Relaxed structures: Pmn21 Cu2HgSiSe4(110) on I41/amd CaCrO4(110)

1 cell of Cu2HgSiSe4(110) on 2 of CaCrO4(110), with [001] along [001]; the film is strained by −2.6% and −4.8% in the plane and +3.9% along its normal. The learned potential PET-MAD placed the film on the substrate, for up to three pairs of terminations. DFT then relaxed up to 6 Å on each side of the interface, with the rest of the substrate held and the rest of the film rigid, and the same atoms of each slab alone.

The interface (16 Ca, 16 Cr, 20 Cu, 10 Hg, 64 O, 40 Se and 10 Si atoms), relaxed in r2SCAN+rVV10:
176
Lattice="3.2694 5.3339 0 -8.7021 5.3339 0 0 0 60.48" pbc="T T F"
O -1.219 1.315 6.66
O -1.49 4.009 6.65
O -3.935 6.649 6.66
O -4.206 9.343 6.65
Cr -1.36 2.664 7.551
Cr -4.076 7.998 7.551
Ca -5.714 5.333 7.727
Ca 0.272 5.333 7.727
O -2.719 2.35 8.463
O -0.013 2.98 8.477
O -5.435 7.684 8.463
O -2.729 8.314 8.477
O -7.394 5.69 9.247
O -1.408 5.69 9.247
O -4.035 4.981 9.256
O 1.951 4.981 9.256
Ca -4.352 2.667 10.127
Ca 1.634 2.667 10.127
Cr -2.718 5.334 10.165
Cr 3.268 5.334 10.165
O -0.249 1.328 11.083
O -2.462 4.003 11.079
O -2.965 6.662 11.083
O -5.178 9.337 11.079
O -5.447 4.006 11.771
O 0.539 4.006 11.771
O -5.971 6.66 11.768
O 0.014 6.66 11.768
Ca -1.358 2.667 12.692
Cr -5.709 5.334 12.692
Cr 0.277 5.334 12.692
Ca -4.074 8.001 12.692
O -7.026 4.957 13.618
O -1.041 4.957 13.618
O -4.392 5.711 13.618
O 1.593 5.711 13.618
O 0.318 2.29 14.318
O -3.034 3.044 14.318
O -2.399 7.624 14.318
O -5.75 8.378 14.318
Ca 0 0 15.244
Cr -4.351 2.667 15.244
Cr 1.635 2.667 15.244
Ca -2.716 5.334 15.244
O -4.613 4.011 16.169
O 1.373 4.011 16.169
O -6.806 6.656 16.169
O -0.82 6.656 16.169
O -1.096 1.322 16.869
O -1.62 4.011 16.869
O -3.813 6.656 16.869
O -4.336 9.345 16.869
Cr -1.358 2.667 17.795
Ca -5.709 5.334 17.795
Ca 0.277 5.334 17.795
Cr -4.074 8.001 17.795
O -2.675 2.29 18.721
O -0.041 3.044 18.721
O -5.391 7.624 18.721
O -2.758 8.378 18.721
O -4.033 4.957 19.421
O 1.952 4.957 19.421
O -7.385 5.711 19.421
O -1.399 5.711 19.421
Cr 0 0 20.347
Ca -4.351 2.667 20.347
Ca 1.635 2.667 20.347
Cr -2.716 5.334 20.347
O -0.254 1.325 21.28
O -2.456 3.994 21.25
O -2.974 6.654 21.285
O -5.158 9.335 21.26
O 0.012 6.65 21.913
O 0.542 3.991 21.978
O -5.924 6.625 21.972
O -5.401 3.964 22.066
Ca -1.399 2.659 22.873
Cr -5.699 5.322 22.932
Cr 0.229 5.333 22.857
Ca -4.052 7.991 22.936
O -1.127 4.97 23.71
O -7.044 4.976 23.803
O 1.491 5.735 23.825
O -4.438 5.714 23.915
O -5.843 8.527 24.353
O -3.094 3.005 24.521
O 0.188 2.389 24.593
O -2.5 7.574 24.746
Ca -0.036 0.099 25.322
Cr 1.617 2.783 25.361
Ca -2.719 5.188 25.377
Cr -1.042 7.785 25.513
O -0.723 6.343 26.171
O -6.717 6.755 26.187
O 1.478 4.048 26.356
O -4.412 3.61 26.698
Se -4.161 9.633 27.857
Cu -2.196 8.362 28.284
Se -3.134 6.121 28.413
Hg -5.717 6.227 28.362
Se -1.564 1.013 28.821
Si -5.615 10.051 29.557
Cu -0.52 2.808 29.779
Se -6.858 8.142 29.757
Se -4.278 3.176 30.296
Si -3.167 5.143 30.485
Cu 0.499 6.753 30.826
Se -0.962 4.785 30.882
Se -7.903 5.116 31.616
Cu -6.42 6.961 31.75
Se -4.181 6.293 32.187
Hg -2.843 8.559 32.201
Se -2.23 1.394 33.207
Hg -0.84 3.584 33.232
Cu 2.704 5.097 33.582
Se 1.7 2.969 33.682
Cu -3.829 5.429 34.38
Se -5.041 3.431 34.65
Si -0.389 6.998 34.987
Se -1.628 5.116 35.189
Se -7.987 5.349 35.542
Si -6.892 7.323 35.747
Se -4.688 6.886 36.077
Cu -3.448 8.874 36.359
Se -2.726 2.021 37.047
Cu -1.276 3.873 37.155
Se 0.941 3.134 37.527
Hg 2.289 5.38 37.563
Hg -4.481 5.843 38.526
Se -5.866 3.623 38.585
Cu -0.927 7.323 38.952
Se -1.931 5.195 39.053
Cu 1.242 2.321 39.75
Se 0.03 0.322 40.02
Si -4.02 9.224 40.357
Se -5.259 7.342 40.559
Se -2.916 2.241 40.913
Si -1.821 4.215 41.117
Se 0.383 3.777 41.448
Cu 1.623 5.766 41.73
Se -6.357 4.247 42.417
Cu -4.907 6.099 42.525
Se -2.691 5.36 42.897
Hg -1.342 7.606 42.934
Hg 0.59 2.735 43.896
Se -0.795 0.515 43.955
Cu -4.559 9.548 44.322
Se -5.563 7.421 44.423
Cu -2.389 4.547 45.121
Se -3.602 2.548 45.39
Si 1.051 6.116 45.727
Se -0.188 4.233 45.93
Se -6.548 4.467 46.283
Si -5.453 6.441 46.487
Se -3.249 6.003 46.818
Cu -2.008 7.992 47.1
Se -1.286 1.139 47.787
Cu 0.164 2.991 47.895
Se -6.322 7.585 48.268
Hg -4.973 9.832 48.304
Se -4.322 2.723 49.283
Hg -2.907 4.945 49.269
Cu 0.567 6.378 49.775
Se -0.403 4.21 49.893
Se -7.117 4.878 50.624
Cu -6.104 7.099 50.609
Si -2.536 8.4 50.99
Se -3.837 6.553 51.163
Cu -5.827 9.777 51.719
Se -1.467 1.214 51.792
Si -0.288 3.164 51.967
Cu -3.166 4.883 52.618
Se -6.908 7.986 52.636
Se -5.031 3.521 53.088
Hg -0.502 6.633 53.116
Se -1.232 4.26 53.753

The strained slab of Pmn21 Cu2HgSiSe4(110) alone (20 Cu, 10 Hg, 40 Se and 10 Si atoms), relaxed in r2SCAN+rVV10:
80
Lattice="3.2694 5.3339 0 -8.7021 5.3339 0 0 0 40.32" pbc="T T F"
Se -4.201 9.723 7.141
Se -3.163 5.985 7.809
Hg -5.722 6.144 7.821
Se -1.6 1.024 8.281
Cu -2.783 8.26 8.252
Si -5.61 10.082 8.93
Se -6.841 8.156 9.095
Cu -0.499 2.802 9.205
Se -4.288 3.104 9.73
Si -3.216 5.101 9.916
Se -1.011 4.747 10.322
Cu 0.477 6.676 10.29
Se -7.91 5.105 11.008
Cu -6.449 6.964 11.1
Se -4.226 6.267 11.607
Hg -2.871 8.525 11.628
Se 1.042 6.693 12.63
Hg -0.838 3.545 12.659
Cu 2.7 5.063 12.992
Se 1.696 2.936 13.093
Cu -3.833 5.395 13.79
Se -5.046 3.397 14.06
Si -0.393 6.964 14.397
Se -1.632 5.082 14.6
Se -7.991 5.315 14.953
Si -6.896 7.289 15.157
Se -4.692 6.852 15.488
Cu -3.452 8.84 15.77
Se -2.73 1.988 16.457
Cu -1.28 3.839 16.565
Se 0.936 3.1 16.938
Hg 2.285 5.347 16.974
Hg -4.485 5.809 17.936
Se -2.601 8.924 17.995
Cu -0.932 7.289 18.362
Se -1.936 5.162 18.463
Cu 1.238 2.287 19.161
Se 0.025 0.289 19.43
Si -4.024 9.19 19.767
Se -5.263 7.308 19.97
Se -2.921 2.207 20.323
Si -1.826 4.181 20.528
Se 0.378 3.744 20.858
Cu 1.618 5.732 21.14
Se -6.362 4.213 21.827
Cu -4.911 6.065 21.935
Se -2.695 5.326 22.308
Hg -1.346 7.572 22.344
Hg 0.586 2.701 23.306
Se 2.47 5.815 23.365
Cu -4.563 9.515 23.733
Se -5.567 7.387 23.833
Cu -2.393 4.513 24.531
Se -3.606 2.515 24.801
Si 1.047 6.082 25.138
Se -0.193 4.2 25.34
Se -6.552 4.433 25.693
Si -5.457 6.407 25.898
Se -3.253 5.969 26.228
Cu -2.013 7.958 26.51
Se -1.291 1.105 27.198
Cu 0.159 2.957 27.306
Se -6.326 7.552 27.678
Hg -4.978 9.798 27.714
Se -4.326 2.689 28.694
Hg -2.911 4.911 28.68
Cu 0.563 6.344 29.185
Se -0.407 4.177 29.303
Se -7.121 4.845 30.035
Cu -6.109 7.065 30.019
Si -2.54 8.366 30.4
Se -3.842 6.519 30.574
Cu -5.832 9.744 31.129
Se -1.472 1.18 31.203
Si -0.292 3.131 31.377
Cu -3.171 4.849 32.028
Se -6.912 7.952 32.047
Se -5.036 3.487 32.499
Hg -0.506 6.599 32.526
Se -1.236 4.226 33.163
